Relaxed structures from a DFT study of cleavage through a sheet of Mg on Ru sites in the (0001) plane of Ru (P63/mmc); 3.95 Mg per nm² or 1 per 4 primitive cells of the plane, neutral cell, cut between atomic planes 2.13 Å apart

They can include metastable forms, forms that only their symmetry keeps from distorting, and reference structures, such as a clean host or a free molecule. Many lattices were held, and may come from another functional. Learned potentials proposed many of the starting structures, and made any amorphous part.

A slab (1 Mg and 31 Ru atoms), relaxed in r2SCAN with the first 8 atoms held:
32
Lattice="5.4084 0 0 2.7042 4.6838 0 0 0 27.4" pbc="T T F"
Ru 1.352 0.78 12.641
Ru 4.057 0.78 12.641
Ru 2.705 3.122 12.641
Ru 5.409 3.122 12.641
Ru 2.705 1.561 14.771
Ru 5.409 1.561 14.771
Ru 4.057 3.902 14.771
Ru 6.761 3.902 14.771
Ru 2.698 1.566 6.336
Ru 5.418 1.566 6.334
Ru 4.055 3.901 6.342
Ru 6.762 3.894 6.336
Ru 1.353 0.777 8.376
Ru 4.057 0.78 8.389
Ru 2.707 3.123 8.374
Ru 5.407 3.123 8.376
Ru 2.703 1.561 10.514
Ru 5.411 1.562 10.514
Ru 4.056 3.902 10.522
Ru 6.761 3.901 10.514
Ru 1.351 0.778 16.885
Ru 4.05 0.776 16.896
Ru 2.711 3.125 16.896
Ru 5.407 3.122 16.885
Ru 2.725 1.55 19.009
Ru 5.373 1.54 18.984
Ru 4.07 3.91 19.029
Ru 6.762 3.925 19.009
Ru 1.269 0.81 21.052
Ru 5.393 3.035 21.052
Ru 2.75 3.148 21.066
Mg 3.965 0.727 21.676

A periodic cell of the crystal with a sheet of the guest (MgRu31), relaxed in r2SCAN:
{"group": "P-6m2", "cell": {"a": 5.408, "c": 17.076}, "sites": [["Mg", "1c", "1/3", "2/3", 0], ["Ru", "1d", "1/3", "2/3", 0.5], ["Ru", "2g", 0, 0, 0.1227], ["Ru", "2g", 0, 0, 0.3749], ["Ru", "2h", "1/3", "2/3", 0.2501], ["Ru", "3j", 0.3314, 0.1657, 0], ["Ru", "3k", 0.3328, 0.1664, 0.5], ["Ru", "6n", 0.0007, 0.5004, 0.3757], ["Ru", "6n", 0.3304, 0.1652, 0.2518], ["Ru", "6n", 0.5018, 0.0036, 0.1289]]}
